Relaxed surfaces of La2W3O12 (C2/c)

Miller indices refer to the conventional cell with roughly a = 7.9 Å, b = 11.8 Å, c = 11.7 Å, beta = 109.5°. A slab's termination, or an adsorbate's site, needn't be the most stable one. Unless it was free, the lattice is the bulk crystal's, which may come from another functional.

A (010) slab (12 La, 72 O and 18 W atoms), relaxed in r2SCAN with the first 46 atoms held:
102
Lattice="7.9023 0 0 -3.8957 11.0504 0 0 0 32.4914" pbc="T T F"
O 2.993 7.625 12.363
O -0.935 8.951 12.363
O 2.638 0.649 12.826
O 7.358 1.267 12.805
O -1.404 4.258 12.805
O 3.317 4.877 12.826
O 0.69 6.174 13.743
O 1.369 10.402 13.743
O 5.41 6.792 13.763
O -3.352 9.783 13.763
O 4.941 2.1 14.205
O 1.013 3.425 14.205
W -2.922 8.288 14.683
La 1.061 1.061 14.781
La 4.893 4.464 14.781
W 4.989 0.513 15.018
W 0.965 5.012 15.018
O 3.261 0.423 15.652
O 2.694 5.102 15.652
O 3.59 7.953 15.705
O -1.531 8.622 15.705
O 6.685 0.811 15.803
O -0.731 4.715 15.803
O 0.786 6.336 16.689
O 1.273 10.24 16.689
O 1.586 2.428 16.787
O 4.368 3.097 16.787
O 5.264 5.948 16.839
O -3.205 10.628 16.839
W -0.91 6.038 17.474
W 2.968 10.537 17.474
La 3.064 6.586 17.71
La -1.006 9.989 17.71
W 2.977 2.763 17.809
O -0.958 7.625 18.286
O 3.016 8.951 18.286
O 6.589 0.649 18.748
O 3.407 1.267 18.728
O 2.547 4.258 18.728
O -0.634 4.877 18.748
O 4.641 6.174 19.666
O 1.459 6.792 19.686
O 0.599 9.783 19.686
O -2.582 10.402 19.666
O 0.99 2.1 20.128
O 4.964 3.425 20.128
O 4.823 6.068 7.79
O -2.765 10.508 7.79
O 1.131 6.752 7.92
O 0.928 9.823 7.92
O 0.961 2.166 8.296
O 4.994 3.359 8.296
W 1.029 8.288 8.835
La 4.939 1.02 8.959
La 1.015 4.505 8.959
W 0.973 0.546 9.084
W 4.981 4.979 9.084
O 7.112 0.42 9.666
O -1.157 5.105 9.666
O 2.749 0.751 9.816
O 3.206 4.774 9.816
O -0.409 8.165 9.873
O 2.468 8.41 9.873
O 4.787 6.263 10.787
O -2.728 10.313 10.787
O 5.527 2.443 10.878
O 0.427 3.082 10.878
O 1.306 5.905 10.968
O 0.753 10.67 10.968
W 3.061 6.043 11.547
W -1.002 10.533 11.547
La -0.876 6.612 11.772
La 2.935 9.963 11.772
W -0.974 2.763 11.896
W 1.029 8.288 20.595
La 5.023 1.087 20.719
La 0.932 4.438 20.719
W 1.058 0.518 20.945
W 4.897 5.008 20.945
O 7.205 0.38 21.523
O -1.251 5.145 21.523
O -0.372 7.969 21.614
O 2.431 8.607 21.614
O 2.784 0.737 21.704
O 3.171 4.788 21.704
O 5.49 2.64 22.618
O 0.465 2.885 22.618
O 4.752 6.276 22.676
O -2.693 10.3 22.676
O 1.213 5.945 22.825
O 0.846 10.63 22.825
W 2.976 6.071 23.407
W -0.918 10.505 23.407
La -0.96 6.546 23.533
La 3.019 10.03 23.533
W -0.974 2.763 23.656
O 2.964 7.691 24.196
O -0.905 8.884 24.196
O 7.03 1.227 24.571
O -1.075 4.298 24.571
O 2.82 0.543 24.701
O 3.134 4.982 24.701
